Relaxed crystal structures

Cs2Gd6N2Te7 (C2/m), relaxed in r2SCAN+rVV10:
{"group": "C2/m", "cell": {"a": 23.981, "b": 4.238, "c": 11.444, "beta": 103.71}, "sites": [["Cs", "4i", 0.0663, 0, 0.6974], ["Gd", "4i", 0.1648, 0, 0.391], ["Gd", "4i", 0.2158, 0, 0.13], ["Gd", "4i", 0.4098, 0, 0.8629], ["N", "4i", 0.1377, 0, 0.1956], ["Te", "2a", 0, 0, 0], ["Te", "4i", 0.2405, 0, 0.6623], ["Te", "4i", 0.3367, 0, 0.0584], ["Te", "4i", 0.4254, 0, 0.5952]]}

KGdTe2 (R-3m), relaxed in r2SCAN+rVV10:
{"group": "R-3m", "cell": {"a": 4.501, "c": 24.287}, "sites": [["K", "3a", 0, 0, 0], ["Gd", "3b", 0, 0, 0.5], ["Te", "6c", 0, 0, 0.2378]]}

GdAsTe (Pnma), relaxed in r2SCAN+rVV10:
{"group": "Pnma", "cell": {"a": 7.58, "b": 4.061, "c": 9.965}, "sites": [["Gd", "4c", 0.2296, 0.25, 0.1582], ["As", "4c", 0.0948, 0.25, 0.4609], ["Te", "4c", 0.0862, 0.25, 0.8511]]}

GdAsTe (Pnma), relaxed in r2SCAN:
{"group": "Pnma", "cell": {"a": 7.618, "b": 4.079, "c": 10.029}, "sites": [["Gd", "4c", 0.2297, 0.25, 0.1579], ["As", "4c", 0.0939, 0.25, 0.4609], ["Te", "4c", 0.0861, 0.25, 0.8507]]}
